Relaxed structures: Im-3m Ta(110) on Ia-3 Dy2O3(110)

22 cells of Ta(110) on 2 of Dy2O3(110), with [1-13] along [001]; the film is strained by −3.2% and −3.2% in the plane and +3.5% along its normal. The learned potential PET-MAD placed the film on the substrate, for up to three pairs of terminations. DFT then relaxed up to 6 Å on each side of the interface, with the rest of the substrate held and the rest of the film rigid, and the same atoms of each slab alone.

The strained slab of Im-3m Ta(110) alone (Ta110), relaxed in r2SCAN+rVV10:
110
Lattice="6.1025 8.6302 0 -12.205 8.6302 0 0 0 23.04" pbc="T T F"
Ta -0.602 2.496 6.763
Ta 1.895 3.672 6.763
Ta -2.543 4.457 6.763
Ta -6.982 5.241 6.763
Ta -0.047 5.633 6.763
Ta -4.485 6.418 6.763
Ta 2.45 6.81 6.763
Ta -8.923 7.203 6.763
Ta -1.989 7.594 6.763
Ta 4.946 7.987 6.763
Ta -6.427 8.379 6.763
Ta 0.508 8.771 6.763
Ta -10.865 9.164 6.763
Ta -3.93 9.556 6.763
Ta 3.004 9.948 6.763
Ta -8.368 10.341 6.763
Ta -1.434 10.733 6.763
Ta -5.872 11.517 6.763
Ta 1.063 11.91 6.763
Ta -3.376 12.694 6.763
Ta -7.814 13.479 6.763
Ta -5.317 14.656 6.763
Ta -0.878 0.926 9.114
Ta -2.82 2.887 9.114
Ta -0.323 4.064 9.114
Ta -4.762 4.849 9.114
Ta 2.173 5.241 9.114
Ta -2.265 6.026 9.114
Ta -6.703 6.81 9.114
Ta 0.231 7.202 9.114
Ta -4.207 7.987 9.114
Ta 2.728 8.379 9.114
Ta -8.645 8.772 9.114
Ta -1.71 9.164 9.114
Ta -6.148 9.949 9.114
Ta 0.786 10.341 9.114
Ta -10.587 10.733 9.114
Ta -3.652 11.125 9.114
Ta -8.09 11.91 9.114
Ta -1.156 12.302 9.114
Ta -5.594 13.087 9.114
Ta -3.097 14.264 9.114
Ta -7.535 15.048 9.114
Ta -5.039 16.225 9.114
Ta -0.601 2.495 11.521
Ta 1.896 3.672 11.521
Ta -2.542 4.456 11.521
Ta -6.981 5.241 11.521
Ta -0.046 5.633 11.521
Ta -4.484 6.418 11.521
Ta 2.451 6.81 11.521
Ta -8.922 7.202 11.521
Ta -1.988 7.595 11.521
Ta 4.947 7.987 11.521
Ta -6.426 8.379 11.521
Ta 0.509 8.771 11.521
Ta -10.864 9.164 11.521
Ta -3.929 9.556 11.521
Ta 3.005 9.948 11.521
Ta -8.367 10.341 11.521
Ta -1.433 10.733 11.521
Ta -5.871 11.517 11.521
Ta 1.064 11.91 11.521
Ta -3.375 12.694 11.521
Ta -7.813 13.479 11.521
Ta -5.316 14.656 11.521
Ta -0.878 0.925 13.953
Ta -2.82 2.887 13.953
Ta -0.323 4.064 13.953
Ta -4.761 4.848 13.953
Ta 2.173 5.24 13.953
Ta -2.265 6.025 13.953
Ta -6.703 6.81 13.953
Ta 0.232 7.202 13.953
Ta -4.206 7.986 13.953
Ta 2.728 8.379 13.953
Ta -8.645 8.771 13.953
Ta -1.71 9.163 13.953
Ta -6.148 9.948 13.953
Ta 0.786 10.34 13.953
Ta -10.586 10.732 13.953
Ta -3.652 11.125 13.953
Ta -8.09 11.909 13.953
Ta -1.155 12.302 13.953
Ta -5.593 13.086 13.953
Ta -3.097 14.263 13.953
Ta -7.535 15.047 13.953
Ta -5.038 16.224 13.953
Ta -0.599 2.494 16.25
Ta 1.897 3.671 16.25
Ta -2.541 4.455 16.25
Ta -6.979 5.24 16.25
Ta -0.045 5.632 16.25
Ta -4.483 6.417 16.25
Ta 2.452 6.809 16.25
Ta -8.921 7.201 16.25
Ta -1.986 7.594 16.25
Ta 4.948 7.986 16.25
Ta -6.424 8.378 16.25
Ta 0.51 8.77 16.25
Ta -10.863 9.163 16.25
Ta -3.928 9.555 16.25
Ta 3.007 9.947 16.25
Ta -8.366 10.339 16.25
Ta -1.432 10.732 16.25
Ta -5.87 11.516 16.25
Ta 1.065 11.909 16.25
Ta -3.373 12.693 16.25
Ta -7.811 13.478 16.25
Ta -5.315 14.655 16.25

The interface (Dy80O120Ta110), relaxed in r2SCAN+rVV10:
310
Lattice="6.1025 8.6302 0 -12.205 8.6302 0 0 0 43.2" pbc="T T F"
O 0.855 4.252 6.993
O -2.197 12.883 6.993
O -8.381 10.965 7.055
O 0.773 10.965 7.055
O -2.51 5.915 7.211
Dy -7.895 8.844 7.18
Dy 1.259 8.844 7.18
O -5.561 14.545 7.211
O -6.71 6.97 7.252
O 2.444 6.97 7.252
Dy 1.538 2.22 7.36
Dy -4.55 6.518 7.389
Dy 4.603 6.518 7.389
Dy -1.514 10.85 7.36
Dy -1.242 4.162 7.538
Dy -4.293 12.792 7.538
O -0.663 1.954 7.563
O -9.94 8.647 7.602
O -0.786 8.647 7.602
O -3.714 10.584 7.563
Dy -7.433 5.336 8.705
Dy 1.72 5.336 8.705
O -3.91 7.819 8.943
O 5.244 7.819 8.943
O -5.121 5.219 8.982
Dy -1.712 7.254 9.018
O -6.963 9.442 9.004
O 2.191 9.442 9.004
O -8.172 13.849 8.982
Dy -4.764 15.884 9.018
Dy -7.804 11.621 9.094
Dy 1.349 11.621 9.094
O -2.562 3.377 9.239
O -0.466 5.39 9.24
O -5.613 12.008 9.239
O -3.517 14.021 9.24
Dy -1.689 1.255 9.345
O 2.08 3.1 9.279
Dy -4.74 9.885 9.345
O -0.971 11.73 9.279
O -7.102 6.427 10.73
O 2.052 6.427 10.73
O -9.888 8.53 10.655
O -0.734 8.53 10.655
Dy -4.781 6.618 10.774
Dy 4.372 6.618 10.774
O -0.462 2.306 10.919
O -3.514 10.936 10.919
Dy -1.512 4.323 10.994
Dy -7.633 8.63 11.007
Dy 1.521 8.63 11.007
Dy -4.564 12.954 10.994
O -2.577 6.33 11.058
O -5.628 14.96 11.058
Dy -10.474 10.652 11.222
Dy -1.32 10.652 11.222
O -8.157 10.84 11.222
O 0.997 10.84 11.222
O -5.364 8.703 11.317
O 3.79 8.703 11.317
Dy -10.483 7.412 12.619
Dy -1.329 7.412 12.619
O -2.576 3.229 12.695
O -5.106 5.572 12.705
O -5.628 11.86 12.695
O -8.157 14.202 12.705
O -0.475 5.247 12.783
O -3.526 13.878 12.783
Dy -1.329 1.357 12.86
O 2.054 3.459 12.937
Dy -7.431 5.672 12.86
Dy 1.722 5.672 12.86
Dy -4.38 9.987 12.86
O -0.997 12.089 12.937
O -8.301 7.831 13.014
O 0.852 7.831 13.014
O -11.353 9.435 13.025
O -2.199 9.435 13.025
Dy -4.774 3.375 13.101
Dy -7.825 12.006 13.101
O -5.25 8.624 14.409
O 3.904 8.624 14.409
Dy -1.722 4.454 14.488
O -2.324 6.708 14.497
Dy -4.774 13.084 14.488
O -5.375 15.338 14.497
O -8.427 10.47 14.64
O 0.727 10.47 14.64
Dy 1.526 2.158 14.728
Dy -4.577 6.473 14.728
Dy 4.577 6.473 14.728
Dy -1.526 10.788 14.728
O -0.727 2.476 14.817
O -3.779 11.106 14.817
O -3.904 4.321 15.048
O -6.83 6.237 14.96
O 2.324 6.237 14.96
Dy -7.431 8.491 14.969
Dy 1.722 8.491 14.969
O -6.955 12.951 15.048
Dy -1.329 0.94 16.356
O 2.199 3.51 16.432
O -0.852 5.114 16.442
Dy -4.38 9.57 16.356
O -0.852 12.14 16.432
O -3.904 13.744 16.442
O -11.208 9.486 16.52
O -2.054 9.486 16.52
Dy -1.722 7.273 16.597
Dy -7.825 11.588 16.597
Dy 1.329 11.588 16.597
Dy -4.774 15.904 16.597
O -8.679 7.698 16.674
O 0.475 7.698 16.674
Dy -7.825 5.533 16.838
Dy 1.329 5.533 16.838
O -4.048 7.374 16.752
O 5.106 7.374 16.752
O -6.577 9.716 16.762
O 2.576 9.716 16.762
O -3.779 4.233 18.146
O -6.83 12.863 18.146
O -0.997 2.112 18.234
Dy 1.329 2.297 18.224
O -4.048 10.743 18.234
Dy -1.722 10.927 18.224
O -6.577 6.612 18.377
O 2.576 6.612 18.377
Dy -1.526 4.315 18.465
Dy -7.628 8.63 18.465
Dy 1.526 8.63 18.465
Dy -4.577 12.945 18.465
O -8.679 10.648 18.554
O 0.475 10.648 18.554
Dy -4.38 6.334 18.706
O -2.054 6.518 18.697
Dy -7.431 14.964 18.706
O -5.106 15.148 18.697
O 0.727 4.397 18.785
O -2.324 13.028 18.785
Dy -4.359 3.103 20.086
O -8.712 7.506 20.097
O -2.066 9.887 20.146
Dy -7.451 11.724 20.084
O 0.492 7.523 20.189
O -6.587 9.581 20.166
O 2.595 9.553 20.249
O -11.217 9.905 20.221
Dy -1.317 1.37 20.343
Dy -7.452 5.66 20.345
Dy 1.776 5.672 20.332
Dy -4.404 9.972 20.315
O -5.278 5.112 20.433
O -4.051 7.779 20.395
O -2.167 3.542 20.514
Dy -1.733 7.702 20.532
O 5.151 7.754 20.484
O -8.242 13.778 20.547
Dy -10.881 7.701 20.58
O -5.25 12.157 20.565
Dy -7.862 8.743 21.842
O 0.921 4.356 21.931
Dy 1.297 8.759 21.947
O -8.547 11.01 21.863
O 0.738 10.956 21.902
O -2.296 6.184 22.088
O -2.318 13.013 22.064
Dy -4.625 6.429 22.181
O -6.89 6.803 22.241
Dy -1.498 10.811 22.153
Dy 1.495 2.18 22.321
O 2.484 6.877 22.252
O -5.266 14.78 22.271
Dy -7.528 15.094 22.315
O -3.706 10.516 22.381
O -0.782 1.981 22.453
Dy -1.262 4.244 22.478
O -10.031 8.668 22.506
O -0.891 8.666 22.454
Dy -4.453 12.688 22.535
O -6.547 9.585 23.244
O -5.392 4.898 23.385
Dy 1.906 5.378 23.767
Dy -7.386 5.283 23.869
Dy -7.688 11.366 23.916
Dy -1.654 7.302 23.958
Dy 1.286 11.633 24.017
O 5.246 7.929 24.097
O 1.821 9.351 24.086
Dy -4.673 9.538 24.084
Dy 4.098 9.819 24.115
O -7.881 13.664 24.098
Dy -4.767 16.067 24.068
O 2.227 3.241 24.241
O -2.572 3.565 24.152
O -0.275 5.59 24.189
O -3.911 7.335 24.159
O -1.026 11.44 24.221
O -5.468 11.795 24.339
O -3.538 14.406 25.14
Ta 1.077 8.953 26.018
Ta -2.339 4.18 26.122
Ta -4.027 6.758 26.176
Ta -1.066 10.938 26.157
Ta -7.634 13.657 26.188
Ta 2.18 3.462 26.278
Ta 0.048 5.589 26.298
Ta 5.22 7.933 26.377
Ta -5.548 11.643 26.389
Ta -8.589 7.219 26.647
Ta -2.996 12.843 26.636
Ta -0.268 2.422 26.773
Ta 2.571 6.77 26.797
Ta -6.078 8.497 26.791
Ta -10.504 9.162 26.804
Ta -5.066 14.664 26.8
Ta -6.522 5.422 26.904
Ta -1.474 7.813 26.87
Ta -3.527 9.701 26.896
Ta -7.987 10.394 26.88
Ta 3.379 9.977 27.017
Ta 1.375 11.959 26.98
Ta -0.001 4.082 29.023
Ta 2.446 5.229 29.01
Ta -1.916 6.031 28.973
Ta 0.527 7.22 28.954
Ta -7.779 12.009 29.046
Ta -7.27 15.054 28.989
Ta -0.571 0.916 29.096
Ta -2.481 2.982 29.128
Ta -4.447 4.945 29.105
Ta -6.363 6.911 29.136
Ta -3.832 8.01 29.057
Ta 3.024 8.374 29.124
Ta -8.307 8.816 29.112
Ta -1.42 9.256 29.098
Ta -5.809 10.057 29.084
Ta 1.113 10.342 29.095
Ta -10.261 10.778 29.064
Ta -3.323 11.239 29.081
Ta -0.812 12.347 29.072
Ta -5.293 13.145 29.066
Ta -2.771 14.325 29.052
Ta -4.734 16.253 29.099
Ta -0.286 2.545 31.494
Ta 2.21 3.722 31.494
Ta -2.228 4.507 31.494
Ta -6.666 5.291 31.494
Ta 0.268 5.683 31.494
Ta -4.17 6.468 31.494
Ta 2.765 6.86 31.494
Ta -8.608 7.253 31.494
Ta -1.673 7.645 31.494
Ta 5.261 8.037 31.494
Ta -6.111 8.429 31.494
Ta 0.823 8.822 31.494
Ta -10.55 9.214 31.494
Ta -3.615 9.606 31.494
Ta 3.32 9.999 31.494
Ta -8.053 10.391 31.494
Ta -1.118 10.783 31.494
Ta -5.557 11.568 31.494
Ta 1.378 11.96 31.494
Ta -3.06 12.745 31.494
Ta -7.498 13.529 31.494
Ta -5.002 14.706 31.494
Ta -0.563 0.976 33.926
Ta -2.505 2.937 33.926
Ta -0.009 4.114 33.926
Ta -4.447 4.898 33.926
Ta 2.488 5.291 33.926
Ta -1.95 6.075 33.926
Ta -6.388 6.86 33.926
Ta 0.546 7.252 33.926
Ta -3.892 8.037 33.926
Ta 3.043 8.429 33.926
Ta -8.33 8.821 33.926
Ta -1.395 9.213 33.926
Ta -5.834 9.998 33.926
Ta 1.101 10.39 33.926
Ta -10.272 10.783 33.926
Ta -3.337 11.175 33.926
Ta -7.775 11.96 33.926
Ta -0.841 12.352 33.926
Ta -5.279 13.136 33.926
Ta -2.782 14.313 33.926
Ta -7.221 15.098 33.926
Ta -4.724 16.275 33.926
Ta -0.285 2.544 36.223
Ta 2.212 3.721 36.223
Ta -2.227 4.506 36.223
Ta -6.665 5.29 36.223
Ta 0.27 5.682 36.223
Ta -4.168 6.467 36.223
Ta 2.766 6.859 36.223
Ta -8.607 7.252 36.223
Ta -1.672 7.644 36.223
Ta 5.263 8.036 36.223
Ta -6.11 8.428 36.223
Ta 0.825 8.821 36.223
Ta -10.548 9.213 36.223
Ta -3.614 9.605 36.223
Ta 3.321 9.997 36.223
Ta -8.052 10.39 36.223
Ta -1.117 10.782 36.223
Ta -5.555 11.567 36.223
Ta 1.379 11.959 36.223
Ta -3.059 12.743 36.223
Ta -7.497 13.528 36.223
Ta -5.001 14.705 36.223
